V8CrW3 (C2/m)

This crystal was built from V2Cr (Fmmm; itself a constructed crystal) by replacing 75% of the Cr by W in an ordered pattern.

The geometry is from PBEsol (420 eV cutoff) under symmetry constraints. Values from the hybrid HSE06 and the machine-learned potential SevenNet-l3i5 follow a separate relaxation.

Computing times, on virtual CPUs of a shared AMD EPYC server
Method | k-points | One run
PBEsol | 7×7×6 | 91 s on 1 CPU
r2SCAN | 7×7×6 | 95 s on 1 CPU
HSE06 | 7×7×6 | 87 s on 8 CPUs
SevenNet-l3i5 | n/a | under 1 s on 1 CPU
One run is the wall time to compute the 12-atom cell from scratch, at fixed geometry with those k-points, plus any analysis of its bands, orbitals and charges, which differs between methods.

The properties listed below are for a state with no moment on Cr. HSE06 tends to make a metal's bands too wide and its moments too large, so a GGA is often nearer to measurement. The density of states is a broadened average over interpolated bands, and can be 20% or more from the value at the Fermi level itself.

The crystal is monoclinic (C2/m). Its primitive cell in POSCAR format:
V8CrW3
1.0
-3.0037 4.3134 0.0034
-3.0037 -4.3134 -0.0034
0 -2.1518 6.2528
V W Cr
8 3 1
Direct
0.1706 0.3384 0.6639
0.1651 0.8349 0.6582
0.6642 0.3358 0.6587
0.6616 0.8294 0.6639
0.3358 0.6642 0.3413
0.3384 0.1706 0.3361
0.8294 0.6616 0.3361
0.8349 0.1651 0.3418
0 0 0
0 0.5 0
0.5 0 0
0.5 0.5 0

Formation energy (eV/atom): PBEsol gives −0.030, HSE06 gives 0.046, SevenNet-l3i5 gives −0.081
Volume per atom (Å³): PBEsol gives 13.51, HSE06 gives 13.60, SevenNet-l3i5 gives 13.89
Bulk modulus (GPa): PBEsol gives 233, SevenNet-l3i5 gives 247
Density of states within 0.4 eV of E_F (states/eV per atom): PBEsol gives 1.16, HSE06 gives 0.85
Shear modulus (GPa): PBEsol gives 70, SevenNet-l3i5 gives 56

It has no band gap in PBEsol, and the states at the Fermi level are mainly V d. It has none in HSE06 either.

At 0 K, PBEsol finds no imaginary vibration at the zone centre. Its PBEsol energy of mixing from V2Cr and V2W in the Fmmm structure is +9 meV/atom.